Relaxed structures from a DFT study of an adlayer of atomic Ta on Al-terminated Al3Ta(110)

They can include metastable forms and reference structures, such as a clean host or a free molecule. Learned potentials proposed many of the starting structures, and made any amorphous part.

A slab (Al66Ta28), relaxed in rev-vdW-DF2 with the first 48 atoms held:
94
Lattice="10.8783 0 0 -2.7196 12.8247 0 0 0 25" pbc="T T F"
Al 1.36 2.138 6
Al 4.079 2.138 6
Al 6.799 2.138 6
Al 9.518 2.138 6
Al -1.36 6.412 6
Al 1.36 6.412 6
Al 4.079 6.412 6
Al 6.799 6.412 6
Al -1.36 10.687 6
Al 1.36 10.687 6
Al 4.079 10.687 6
Al 6.799 10.687 6
Al 0 0 7.36
Ta 2.72 0 7.36
Al 5.439 0 7.36
Ta 8.159 0 7.36
Ta 0 4.275 7.36
Al 2.72 4.275 7.36
Ta 5.439 4.275 7.36
Al 8.159 4.275 7.36
Al 0 8.55 7.36
Ta 2.72 8.55 7.36
Al 5.439 8.55 7.36
Ta 8.159 8.55 7.36
Al 1.36 2.138 8.72
Al 4.079 2.138 8.72
Al 6.799 2.138 8.72
Al 9.518 2.138 8.72
Al -1.36 6.412 8.72
Al 1.36 6.412 8.72
Al 4.079 6.412 8.72
Al 6.799 6.412 8.72
Al -1.36 10.687 8.72
Al 1.36 10.687 8.72
Al 4.079 10.687 8.72
Al 6.799 10.687 8.72
Ta 0 0 10.079
Al 2.72 0 10.079
Ta 5.439 0 10.079
Al 8.159 0 10.079
Al 0 4.275 10.079
Ta 2.72 4.275 10.079
Al 5.439 4.275 10.079
Ta 8.159 4.275 10.079
Ta 0 8.55 10.079
Al 2.72 8.55 10.079
Ta 5.439 8.55 10.079
Al 8.159 8.55 10.079
Al -1.36 10.685 11.408
Al 1.36 10.685 11.409
Al 4.078 10.686 11.417
Al 6.8 10.686 11.416
Al 1.368 2.166 11.473
Al 4.072 2.166 11.472
Al 6.808 2.162 11.48
Al 9.508 2.162 11.482
Al 1.363 6.387 11.479
Al 4.074 6.385 11.474
Al 6.808 6.383 11.475
Al 9.513 6.386 11.479
Al 0.004 0.047 12.721
Al 5.435 0.047 12.722
Al 0 8.506 12.743
Al 5.439 8.498 12.726
Ta -0.005 4.272 12.784
Ta 5.445 4.27 12.785
Ta 2.719 8.554 12.795
Ta 8.159 8.553 12.792
Ta 0 12.823 12.788
Ta 5.439 12.817 12.824
Al 2.721 4.292 13.069
Al 8.158 4.259 13.091
Al -1.348 10.693 14.08
Al 1.349 10.695 14.08
Al 4.081 10.679 14.1
Al 6.794 10.676 14.099
Al 6.777 2.119 14.324
Al 9.54 2.122 14.329
Al 1.325 2.186 14.292
Al 4.112 2.182 14.286
Al -1.342 6.374 14.311
Al 1.342 6.376 14.31
Al 4.11 6.407 14.303
Al 6.769 6.409 14.301
Ta 5.435 8.64 15.32
Ta -2.688 12.719 15.318
Ta 2.686 12.723 15.319
Ta 0.004 8.644 15.389
Ta 2.696 8.645 15.509
Ta 8.183 8.647 15.503
Ta 5.439 12.678 15.524
Ta 2.717 0.034 15.575
Ta -1.289 10.718 16.867
Ta 1.282 10.724 16.865

A slab (Al66Ta30), relaxed in rev-vdW-DF2 with the first 48 atoms held:
96
Lattice="10.8783 0 0 -2.7196 12.8247 0 0 0 25" pbc="T T F"
Al 1.36 2.138 6
Al 4.079 2.138 6
Al 6.799 2.138 6
Al 9.518 2.138 6
Al -1.36 6.412 6
Al 1.36 6.412 6
Al 4.079 6.412 6
Al 6.799 6.412 6
Al -1.36 10.687 6
Al 1.36 10.687 6
Al 4.079 10.687 6
Al 6.799 10.687 6
Al 0 0 7.36
Ta 2.72 0 7.36
Al 5.439 0 7.36
Ta 8.159 0 7.36
Ta 0 4.275 7.36
Al 2.72 4.275 7.36
Ta 5.439 4.275 7.36
Al 8.159 4.275 7.36
Al 0 8.55 7.36
Ta 2.72 8.55 7.36
Al 5.439 8.55 7.36
Ta 8.159 8.55 7.36
Al 1.36 2.138 8.72
Al 4.079 2.138 8.72
Al 6.799 2.138 8.72
Al 9.518 2.138 8.72
Al -1.36 6.412 8.72
Al 1.36 6.412 8.72
Al 4.079 6.412 8.72
Al 6.799 6.412 8.72
Al -1.36 10.687 8.72
Al 1.36 10.687 8.72
Al 4.079 10.687 8.72
Al 6.799 10.687 8.72
Ta 0 0 10.079
Al 2.72 0 10.079
Ta 5.439 0 10.079
Al 8.159 0 10.079
Al 0 4.275 10.079
Ta 2.72 4.275 10.079
Al 5.439 4.275 10.079
Ta 8.159 4.275 10.079
Ta 0 8.55 10.079
Al 2.72 8.55 10.079
Ta 5.439 8.55 10.079
Al 8.159 8.55 10.079
Al -1.357 6.411 11.419
Al 1.363 6.414 11.419
Al 4.083 6.411 11.418
Al 6.802 6.414 11.419
Al 1.353 2.112 11.476
Al 4.083 2.114 11.479
Al 6.792 2.113 11.476
Al 9.522 2.114 11.479
Al -1.367 10.712 11.476
Al 1.364 10.711 11.478
Al 4.072 10.712 11.476
Al 6.803 10.712 11.478
Al 2.725 4.241 12.733
Al 8.164 4.242 12.733
Al 0.007 8.583 12.732
Al 5.446 8.585 12.732
Ta 2.711 0 12.774
Ta 8.15 0 12.774
Ta 0.006 4.272 12.79
Ta 5.445 4.272 12.79
Ta 2.728 8.552 12.791
Ta 8.167 8.552 12.791
Al 5.43 0 13.056
Al 10.869 0 13.056
Al 1.338 6.423 14.107
Al 4.058 6.401 14.107
Al 6.777 6.424 14.108
Al 9.496 6.401 14.108
Al 1.354 2.079 14.303
Al 4.043 2.086 14.309
Al 6.793 2.079 14.303
Al 9.482 2.086 14.309
Al -1.365 10.747 14.304
Al 1.323 10.74 14.31
Al 4.074 10.746 14.304
Al 6.762 10.74 14.31
Ta 2.659 4.346 15.359
Ta 8.097 4.346 15.359
Ta -0.063 8.479 15.356
Ta 5.376 8.479 15.358
Ta -0.032 4.301 15.552
Ta 5.408 4.3 15.553
Ta 2.689 8.525 15.554
Ta 8.129 8.528 15.554
Ta 1.484 6.338 16.907
Ta 6.925 6.338 16.909
Ta -1.239 6.488 16.91
Ta 4.203 6.487 16.909

A slab (Al66Ta30), relaxed in rev-vdW-DF2 with the first 48 atoms held:
96
Lattice="10.8783 0 0 -2.7196 12.8247 0 0 0 25" pbc="T T F"
Al 1.36 2.138 6
Al 4.079 2.138 6
Al 6.799 2.138 6
Al 9.518 2.138 6
Al -1.36 6.412 6
Al 1.36 6.412 6
Al 4.079 6.412 6
Al 6.799 6.412 6
Al -1.36 10.687 6
Al 1.36 10.687 6
Al 4.079 10.687 6
Al 6.799 10.687 6
Al 0 0 7.36
Ta 2.72 0 7.36
Al 5.439 0 7.36
Ta 8.159 0 7.36
Ta 0 4.275 7.36
Al 2.72 4.275 7.36
Ta 5.439 4.275 7.36
Al 8.159 4.275 7.36
Al 0 8.55 7.36
Ta 2.72 8.55 7.36
Al 5.439 8.55 7.36
Ta 8.159 8.55 7.36
Al 1.36 2.138 8.72
Al 4.079 2.138 8.72
Al 6.799 2.138 8.72
Al 9.518 2.138 8.72
Al -1.36 6.412 8.72
Al 1.36 6.412 8.72
Al 4.079 6.412 8.72
Al 6.799 6.412 8.72
Al -1.36 10.687 8.72
Al 1.36 10.687 8.72
Al 4.079 10.687 8.72
Al 6.799 10.687 8.72
Ta 0 0 10.079
Al 2.72 0 10.079
Ta 5.439 0 10.079
Al 8.159 0 10.079
Al 0 4.275 10.079
Ta 2.72 4.275 10.079
Al 5.439 4.275 10.079
Ta 8.159 4.275 10.079
Ta 0 8.55 10.079
Al 2.72 8.55 10.079
Ta 5.439 8.55 10.079
Al 8.159 8.55 10.079
Al 9.518 2.137 11.395
Al 1.36 6.412 11.395
Al 4.079 10.687 11.395
Al 1.347 2.125 11.458
Al 4.079 2.138 11.452
Al 6.812 2.15 11.458
Al -1.347 6.425 11.458
Al 4.067 6.4 11.458
Al 6.799 6.412 11.452
Al -1.36 10.687 11.452
Al 1.373 10.7 11.458
Al 6.786 10.675 11.458
Ta 2.719 0 12.727
Ta 5.439 4.275 12.727
Ta 8.159 8.55 12.727
Al 5.415 0.088 12.796
Al 2.744 4.187 12.796
Al 8.134 4.364 12.796
Al 5.464 8.461 12.796
Al -0.024 8.639 12.796
Al -2.695 12.736 12.796
Ta 8.159 0 12.989
Ta 0 4.275 12.989
Ta 2.72 8.55 12.989
Al 9.518 2.137 13.957
Al 1.36 6.412 13.958
Al 4.079 10.688 13.958
Al 1.417 1.934 14.178
Al 6.742 2.341 14.178
Al 4.136 6.209 14.178
Al 9.462 6.616 14.178
Al 6.856 10.484 14.178
Al 1.303 10.891 14.178
Al 4.079 2.137 14.285
Al 6.799 6.412 14.285
Al -1.36 10.687 14.285
Ta 10.45 0.011 15.445
Ta 2.291 4.286 15.445
Ta 8.587 4.264 15.445
Ta 0.428 8.539 15.446
Ta 5.01 8.561 15.446
Ta 3.147 12.814 15.445
Ta 8.239 1.325 16.136
Ta -0.081 2.95 16.136
Ta 0.081 5.6 16.136
Ta 2.639 7.225 16.136
Ta 2.8 9.875 16.136
Ta 5.358 11.5 16.135

A slab (Al66Ta34), relaxed in rev-vdW-DF2 with the first 48 atoms held:
100
Lattice="10.8783 0 0 -2.7196 12.8247 0 0 0 25" pbc="T T F"
Al 1.36 2.138 6
Al 4.079 2.138 6
Al 6.799 2.138 6
Al 9.518 2.138 6
Al -1.36 6.412 6
Al 1.36 6.412 6
Al 4.079 6.412 6
Al 6.799 6.412 6
Al -1.36 10.687 6
Al 1.36 10.687 6
Al 4.079 10.687 6
Al 6.799 10.687 6
Al 0 0 7.36
Ta 2.72 0 7.36
Al 5.439 0 7.36
Ta 8.159 0 7.36
Ta 0 4.275 7.36
Al 2.72 4.275 7.36
Ta 5.439 4.275 7.36
Al 8.159 4.275 7.36
Al 0 8.55 7.36
Ta 2.72 8.55 7.36
Al 5.439 8.55 7.36
Ta 8.159 8.55 7.36
Al 1.36 2.138 8.72
Al 4.079 2.138 8.72
Al 6.799 2.138 8.72
Al 9.518 2.138 8.72
Al -1.36 6.412 8.72
Al 1.36 6.412 8.72
Al 4.079 6.412 8.72
Al 6.799 6.412 8.72
Al -1.36 10.687 8.72
Al 1.36 10.687 8.72
Al 4.079 10.687 8.72
Al 6.799 10.687 8.72
Ta 0 0 10.079
Al 2.72 0 10.079
Ta 5.439 0 10.079
Al 8.159 0 10.079
Al 0 4.275 10.079
Ta 2.72 4.275 10.079
Al 5.439 4.275 10.079
Ta 8.159 4.275 10.079
Ta 0 8.55 10.079
Al 2.72 8.55 10.079
Ta 5.439 8.55 10.079
Al 8.159 8.55 10.079
Al 4.083 2.135 11.408
Al 1.351 6.413 11.433
Al 4.072 6.425 11.434
Al 6.79 6.41 11.434
Al 9.51 6.399 11.437
Al -1.368 10.702 11.422
Al 1.361 10.692 11.423
Al 1.35 2.114 11.505
Al 6.81 2.132 11.472
Al 9.534 2.119 11.489
Al 4.088 10.702 11.484
Al 6.806 10.718 11.482
Al 2.704 4.272 12.711
Al -0.017 8.531 12.737
Al 5.482 0.006 12.822
Ta 8.18 0.005 12.784
Al 8.149 4.246 12.762
Ta 5.418 4.269 12.803
Ta 8.138 8.545 12.804
Ta 2.701 8.565 12.778
Al 5.416 8.585 12.765
Ta 0.005 12.801 12.791
Ta 0.002 4.274 12.86
Al 10.871 0.026 13.102
Al 4.067 2.179 14.054
Al -1.416 10.567 14.111
Al 1.366 10.685 14.107
Al -1.343 6.437 14.165
Al 1.381 6.443 14.163
Al 4.131 6.447 14.157
Al 6.794 6.362 14.157
Al 6.842 2.069 14.295
Al 9.519 2.102 14.341
Al 6.763 10.756 14.322
Al 1.393 2.133 14.44
Al 4.073 10.792 14.364
Ta 2.762 4.373 15.332
Ta 8.214 4.351 15.397
Ta 5.544 8.49 15.403
Ta 0.077 8.587 15.418
Ta 5.024 0.09 15.467
Ta -0.282 12.568 15.523
Ta 8.158 8.485 15.613
Ta 2.782 8.564 15.625
Ta 5.412 4.118 15.684
Ta 0.003 4.344 15.679
Ta 3.445 2.119 16.646
Ta 1.302 10.632 16.797
Ta 4.03 6.308 16.984
Ta 9.453 6.308 16.961
Ta 6.661 6.473 16.952
Ta 1.305 6.579 16.971

A slab (Al66Ta34), relaxed in rev-vdW-DF2 with the first 48 atoms held:
100
Lattice="10.8783 0 0 -2.7196 12.8247 0 0 0 25" pbc="T T F"
Al 1.36 2.138 6
Al 4.079 2.138 6
Al 6.799 2.138 6
Al 9.518 2.138 6
Al -1.36 6.412 6
Al 1.36 6.412 6
Al 4.079 6.412 6
Al 6.799 6.412 6
Al -1.36 10.687 6
Al 1.36 10.687 6
Al 4.079 10.687 6
Al 6.799 10.687 6
Al 0 0 7.36
Ta 2.72 0 7.36
Al 5.439 0 7.36
Ta 8.159 0 7.36
Ta 0 4.275 7.36
Al 2.72 4.275 7.36
Ta 5.439 4.275 7.36
Al 8.159 4.275 7.36
Al 0 8.55 7.36
Ta 2.72 8.55 7.36
Al 5.439 8.55 7.36
Ta 8.159 8.55 7.36
Al 1.36 2.138 8.72
Al 4.079 2.138 8.72
Al 6.799 2.138 8.72
Al 9.518 2.138 8.72
Al -1.36 6.412 8.72
Al 1.36 6.412 8.72
Al 4.079 6.412 8.72
Al 6.799 6.412 8.72
Al -1.36 10.687 8.72
Al 1.36 10.687 8.72
Al 4.079 10.687 8.72
Al 6.799 10.687 8.72
Ta 0 0 10.079
Al 2.72 0 10.079
Ta 5.439 0 10.079
Al 8.159 0 10.079
Al 0 4.275 10.079
Ta 2.72 4.275 10.079
Al 5.439 4.275 10.079
Ta 8.159 4.275 10.079
Ta 0 8.55 10.079
Al 2.72 8.55 10.079
Ta 5.439 8.55 10.079
Al 8.159 8.55 10.079
Al 1.347 2.122 11.408
Al 4.081 2.138 11.419
Al 9.52 2.138 11.388
Al 6.814 2.153 11.407
Al 1.358 6.418 11.406
Al 4.084 10.682 11.405
Al -1.349 6.422 11.451
Al 4.064 6.414 11.459
Al 6.8 6.421 11.49
Al -1.357 10.679 11.49
Al 1.378 10.686 11.458
Al 6.79 10.678 11.451
Al 5.459 0.059 12.748
Al 2.706 4.217 12.748
Ta 2.731 0.004 12.8
Ta 5.433 4.271 12.8
Al 8.159 4.366 12.787
Al 5.434 8.494 12.789
Al 0.012 8.606 12.788
Ta 8.162 8.55 12.84
Al 8.164 12.735 12.787
Ta 8.173 0.008 12.912
Ta -0.009 4.268 12.913
Ta 2.723 8.55 12.972
Al 9.522 2.138 13.978
Al 1.397 6.356 14.012
Al 4.048 10.744 14.011
Al 1.361 2.035 14.053
Al 4.082 2.138 14.132
Al 6.805 2.24 14.051
Al 4.147 6.303 14.194
Al 9.499 6.499 14.18
Al 6.825 10.602 14.18
Al 1.299 10.796 14.192
Al 6.801 6.378 14.471
Al -1.356 10.722 14.469
Ta 5.616 0.098 15.436
Ta 2.55 4.179 15.436
Ta 0.299 8.448 15.449
Ta 5.146 8.654 15.45
Ta 10.532 0.079 15.459
Ta 8.513 4.196 15.459
Ta 2.74 0.202 15.618
Ta 5.427 4.067 15.62
Ta 8.162 8.55 15.559
Ta 8.149 1.373 16.142
Ta 0.017 2.905 16.142
Ta 0.105 5.61 16.218
Ta 2.641 7.198 16.195
Ta 2.804 9.906 16.195
Ta 5.34 11.492 16.217
Ta 4.079 2.136 16.835

A slab (Al66Ta34), relaxed in rev-vdW-DF2 with the first 48 atoms held:
100
Lattice="10.8783 0 0 -2.7196 12.8247 0 0 0 25" pbc="T T F"
Al 1.36 2.138 6
Al 4.079 2.138 6
Al 6.799 2.138 6
Al 9.518 2.138 6
Al -1.36 6.412 6
Al 1.36 6.412 6
Al 4.079 6.412 6
Al 6.799 6.412 6
Al -1.36 10.687 6
Al 1.36 10.687 6
Al 4.079 10.687 6
Al 6.799 10.687 6
Al 0 0 7.36
Ta 2.72 0 7.36
Al 5.439 0 7.36
Ta 8.159 0 7.36
Ta 0 4.275 7.36
Al 2.72 4.275 7.36
Ta 5.439 4.275 7.36
Al 8.159 4.275 7.36
Al 0 8.55 7.36
Ta 2.72 8.55 7.36
Al 5.439 8.55 7.36
Ta 8.159 8.55 7.36
Al 1.36 2.138 8.72
Al 4.079 2.138 8.72
Al 6.799 2.138 8.72
Al 9.518 2.138 8.72
Al -1.36 6.412 8.72
Al 1.36 6.412 8.72
Al 4.079 6.412 8.72
Al 6.799 6.412 8.72
Al -1.36 10.687 8.72
Al 1.36 10.687 8.72
Al 4.079 10.687 8.72
Al 6.799 10.687 8.72
Ta 0 0 10.079
Al 2.72 0 10.079
Ta 5.439 0 10.079
Al 8.159 0 10.079
Al 0 4.275 10.079
Ta 2.72 4.275 10.079
Al 5.439 4.275 10.079
Ta 8.159 4.275 10.079
Ta 0 8.55 10.079
Al 2.72 8.55 10.079
Ta 5.439 8.55 10.079
Al 8.159 8.55 10.079
Al 1.374 2.117 11.407
Al 6.795 2.116 11.435
Al 9.522 2.132 11.423
Al -1.363 6.425 11.427
Al 1.357 6.419 11.418
Al 4.077 6.411 11.435
Al 6.793 6.419 11.445
Al 4.098 2.102 11.497
Al -1.348 10.683 11.481
Al 1.374 10.698 11.477
Al 4.072 10.715 11.486
Al 6.808 10.691 11.485
Al 2.711 4.237 12.724
Al 8.148 4.299 12.744
Ta -0.011 4.289 12.752
Ta 5.428 4.259 12.832
Al 0.001 8.582 12.76
Ta 2.729 8.55 12.813
Al 5.44 8.581 12.759
Ta 8.15 8.554 12.842
Al -2.651 12.78 12.807
Ta 0.038 12.797 12.769
Ta 8.194 0.023 12.861
Al 2.711 12.783 13.07
Al 1.334 2.104 14.069
Al 6.7 2.195 14.135
Al 9.527 2.229 14.115
Al 1.336 6.424 14.114
Al 9.465 6.415 14.144
Al 4.051 6.387 14.159
Al 6.772 6.392 14.184
Al -1.359 10.741 14.343
Al 1.318 10.7 14.331
Al 4.066 10.692 14.327
Al 6.779 10.711 14.336
Al 3.977 2.005 14.395
Ta 8.118 4.222 15.424
Ta 2.626 4.265 15.352
Ta -0.045 8.413 15.398
Ta 5.391 8.46 15.392
Ta 10.722 0.183 15.477
Ta 8.091 0.387 15.551
Ta 5.36 4.269 15.64
Ta -0.046 4.402 15.61
Ta 2.683 8.508 15.616
Ta 8.124 8.544 15.67
Ta 1.332 2.217 16.727
Ta 9.584 2.253 16.974
Ta 6.831 6.303 16.974
Ta 1.443 6.383 16.968
Ta 4.108 6.42 16.967
Ta 9.448 6.419 16.987

A slab (Al66Ta34), relaxed in rev-vdW-DF2 with the first 48 atoms held:
100
Lattice="10.8783 0 0 -2.7196 12.8247 0 0 0 25" pbc="T T F"
Al 1.36 2.138 6
Al 4.079 2.138 6
Al 6.799 2.138 6
Al 9.518 2.138 6
Al -1.36 6.412 6
Al 1.36 6.412 6
Al 4.079 6.412 6
Al 6.799 6.412 6
Al -1.36 10.687 6
Al 1.36 10.687 6
Al 4.079 10.687 6
Al 6.799 10.687 6
Al 0 0 7.36
Ta 2.72 0 7.36
Al 5.439 0 7.36
Ta 8.159 0 7.36
Ta 0 4.275 7.36
Al 2.72 4.275 7.36
Ta 5.439 4.275 7.36
Al 8.159 4.275 7.36
Al 0 8.55 7.36
Ta 2.72 8.55 7.36
Al 5.439 8.55 7.36
Ta 8.159 8.55 7.36
Al 1.36 2.138 8.72
Al 4.079 2.138 8.72
Al 6.799 2.138 8.72
Al 9.518 2.138 8.72
Al -1.36 6.412 8.72
Al 1.36 6.412 8.72
Al 4.079 6.412 8.72
Al 6.799 6.412 8.72
Al -1.36 10.687 8.72
Al 1.36 10.687 8.72
Al 4.079 10.687 8.72
Al 6.799 10.687 8.72
Ta 0 0 10.079
Al 2.72 0 10.079
Ta 5.439 0 10.079
Al 8.159 0 10.079
Al 0 4.275 10.079
Ta 2.72 4.275 10.079
Al 5.439 4.275 10.079
Ta 8.159 4.275 10.079
Ta 0 8.55 10.079
Al 2.72 8.55 10.079
Ta 5.439 8.55 10.079
Al 8.159 8.55 10.079
Al 1.352 2.129 11.433
Al 9.518 2.139 11.388
Al -1.35 6.418 11.44
Al 1.363 6.412 11.381
Al 4.072 6.406 11.441
Al 1.371 10.693 11.403
Al 4.079 10.695 11.392
Al 4.074 2.133 11.497
Al 6.805 2.146 11.465
Al 6.796 6.41 11.485
Al -1.362 10.682 11.46
Al 6.788 10.685 11.45
Al 0.02 8.588 12.734
Al 5.428 0.091 12.821
Al 2.703 4.202 12.755
Al 8.159 4.34 12.774
Al 5.444 8.501 12.776
Ta 8.163 8.553 12.839
Ta -0.004 12.793 12.753
Al 8.161 12.777 12.804
Ta 8.155 0.008 12.947
Ta -0.001 4.28 12.922
Ta 5.421 4.274 12.862
Ta 2.739 8.554 12.91
Al 9.514 2.133 13.967
Al 1.366 6.433 13.968
Al 1.365 10.705 14.05
Al 4.124 10.683 13.986
Al 1.435 2.042 14.132
Al 4.133 6.362 14.144
Al 9.479 6.497 14.146
Al 6.748 2.243 14.213
Al 6.865 10.625 14.165
Al -1.361 10.648 14.312
Al 6.804 6.418 14.408
Al 4.063 2.103 14.579
Ta 8.396 4.242 15.431
Ta 2.502 4.379 15.416
Ta 0.215 8.508 15.388
Ta 5.194 8.629 15.448
Ta 10.775 0.2 15.534
Ta 0.128 12.619 15.495
Ta 3.082 12.733 15.512
Ta 5.416 4.317 15.59
Ta 8.173 8.559 15.569
Ta -0.118 3.07 16.099
Ta 2.789 9.919 16.139
Ta 8.296 1.306 16.178
Ta 0.109 5.846 16.235
Ta 2.645 7.216 16.175
Ta 5.417 11.45 16.202
Ta 2.144 1.932 16.766

A slab (Al66Ta36), relaxed in rev-vdW-DF2 with the first 48 atoms held:
102
Lattice="10.8783 0 0 -2.7196 12.8247 0 0 0 25" pbc="T T F"
Al 1.36 2.138 6
Al 4.079 2.138 6
Al 6.799 2.138 6
Al 9.518 2.138 6
Al -1.36 6.412 6
Al 1.36 6.412 6
Al 4.079 6.412 6
Al 6.799 6.412 6
Al -1.36 10.687 6
Al 1.36 10.687 6
Al 4.079 10.687 6
Al 6.799 10.687 6
Al 0 0 7.36
Ta 2.72 0 7.36
Al 5.439 0 7.36
Ta 8.159 0 7.36
Ta 0 4.275 7.36
Al 2.72 4.275 7.36
Ta 5.439 4.275 7.36
Al 8.159 4.275 7.36
Al 0 8.55 7.36
Ta 2.72 8.55 7.36
Al 5.439 8.55 7.36
Ta 8.159 8.55 7.36
Al 1.36 2.138 8.72
Al 4.079 2.138 8.72
Al 6.799 2.138 8.72
Al 9.518 2.138 8.72
Al -1.36 6.412 8.72
Al 1.36 6.412 8.72
Al 4.079 6.412 8.72
Al 6.799 6.412 8.72
Al -1.36 10.687 8.72
Al 1.36 10.687 8.72
Al 4.079 10.687 8.72
Al 6.799 10.687 8.72
Ta 0 0 10.079
Al 2.72 0 10.079
Ta 5.439 0 10.079
Al 8.159 0 10.079
Al 0 4.275 10.079
Ta 2.72 4.275 10.079
Al 5.439 4.275 10.079
Ta 8.159 4.275 10.079
Ta 0 8.55 10.079
Al 2.72 8.55 10.079
Ta 5.439 8.55 10.079
Al 8.159 8.55 10.079
Al 1.351 2.143 11.433
Al 6.81 2.133 11.428
Al 9.521 2.143 11.383
Al -1.349 6.415 11.424
Al 1.364 6.408 11.389
Al 4.079 10.689 11.402
Al 4.08 2.131 11.462
Al 4.073 6.405 11.464
Al 6.795 6.416 11.467
Al -1.362 10.685 11.486
Al 1.364 10.695 11.468
Al 6.793 10.68 11.454
Al 0.014 8.596 12.745
Al 8.142 12.784 12.736
Ta 2.689 0.009 12.813
Al 5.426 0.038 12.793
Al 2.74 4.206 12.801
Ta 5.453 4.254 12.769
Al 8.165 4.329 12.761
Al 5.442 8.505 12.786
Ta 8.169 8.538 12.805
Ta 8.164 0.01 12.928
Ta 0.008 4.276 12.897
Ta 2.727 8.55 12.941
Al 9.477 2.201 13.972
Al 1.434 6.351 13.977
Al 4.05 10.71 14.003
Al 1.397 2.135 14.137
Al 6.745 2.163 14.108
Al 9.485 6.427 14.106
Al 4.187 6.323 14.205
Al 6.889 10.642 14.193
Al 1.267 10.787 14.233
Al 4.059 2.1 14.335
Al 6.808 6.366 14.312
Al -1.374 10.666 14.415
Ta 10.638 0.185 15.385
Ta 8.313 4.241 15.445
Ta 0.293 8.334 15.391
Ta 5.449 4.141 15.545
Ta 2.491 4.383 15.505
Ta 5.327 8.736 15.514
Ta 2.917 12.739 15.488
Ta 2.624 0.074 15.595
Ta 8.231 8.422 15.61
Ta 8.218 1.492 16.208
Ta -0.102 2.936 16.189
Ta 0.062 5.546 16.16
Ta 2.684 7.127 16.244
Ta 2.802 9.898 16.238
Ta 5.316 11.604 16.177
Ta 5.458 6.455 16.708
Ta 0.012 10.495 16.797
Ta 7.961 10.789 16.795

A slab (Al66Ta36, net moment 3.1 μB), relaxed in rev-vdW-DF2 with the first 48 atoms held:
102
Lattice="10.8783 0 0 -2.7196 12.8247 0 0 0 25" pbc="T T F"
Al 1.36 2.138 6
Al 4.079 2.138 6
Al 6.799 2.138 6
Al 9.518 2.138 6
Al -1.36 6.412 6
Al 1.36 6.412 6
Al 4.079 6.412 6
Al 6.799 6.412 6
Al -1.36 10.687 6
Al 1.36 10.687 6
Al 4.079 10.687 6
Al 6.799 10.687 6
Al 0 0 7.36
Ta 2.72 0 7.36
Al 5.439 0 7.36
Ta 8.159 0 7.36
Ta 0 4.275 7.36
Al 2.72 4.275 7.36
Ta 5.439 4.275 7.36
Al 8.159 4.275 7.36
Al 0 8.55 7.36
Ta 2.72 8.55 7.36
Al 5.439 8.55 7.36
Ta 8.159 8.55 7.36
Al 1.36 2.138 8.72
Al 4.079 2.138 8.72
Al 6.799 2.138 8.72
Al 9.518 2.138 8.72
Al -1.36 6.412 8.72
Al 1.36 6.412 8.72
Al 4.079 6.412 8.72
Al 6.799 6.412 8.72
Al -1.36 10.687 8.72
Al 1.36 10.687 8.72
Al 4.079 10.687 8.72
Al 6.799 10.687 8.72
Ta 0 0 10.079
Al 2.72 0 10.079
Ta 5.439 0 10.079
Al 8.159 0 10.079
Al 0 4.275 10.079
Ta 2.72 4.275 10.079
Al 5.439 4.275 10.079
Ta 8.159 4.275 10.079
Ta 0 8.55 10.079
Al 2.72 8.55 10.079
Ta 5.439 8.55 10.079
Al 8.159 8.55 10.079
Al 1.36 2.138 11.421
Al 4.079 2.137 11.423
Al 6.799 2.137 11.421
Al 9.518 2.137 11.423
Al -1.36 6.412 11.421
Al 1.36 6.412 11.423
Al 4.079 6.412 11.421
Al 6.799 6.412 11.422
Al -1.36 10.687 11.423
Al 1.36 10.687 11.421
Al 4.079 10.687 11.423
Al 6.799 10.687 11.421
Al 0 0 12.767
Al 5.439 0 12.768
Al 2.72 4.275 12.768
Al 8.159 4.275 12.767
Al 0 8.55 12.768
Al 5.439 8.55 12.768
Ta 2.72 0 12.894
Ta 8.159 0 12.894
Ta 0 4.275 12.894
Ta 5.439 4.275 12.894
Ta 2.719 8.55 12.895
Ta 8.159 8.55 12.893
Al 1.36 2.137 14.066
Al 4.079 2.138 14.071
Al 6.799 2.137 14.066
Al 9.519 2.137 14.071
Al -1.36 6.413 14.066
Al 1.36 6.412 14.071
Al 4.079 6.412 14.067
Al 6.799 6.413 14.071
Al -1.36 10.687 14.071
Al 1.36 10.688 14.067
Al 4.079 10.688 14.072
Al 6.799 10.687 14.066
Ta 0 -0.001 15.478
Ta 5.439 0.001 15.479
Ta 2.719 4.274 15.479
Ta 8.159 4.276 15.478
Ta 0.002 8.549 15.479
Ta 5.437 8.55 15.479
Ta 2.714 1.378 16.221
Ta 8.152 1.379 16.22
Ta 0.007 2.896 16.22
Ta 5.446 2.896 16.22
Ta -0.008 5.652 16.22
Ta 5.434 5.654 16.221
Ta 2.726 7.173 16.22
Ta 8.165 7.169 16.221
Ta 2.713 9.926 16.22
Ta 8.151 9.929 16.221
Ta 0.005 11.446 16.221
Ta 5.448 11.447 16.22
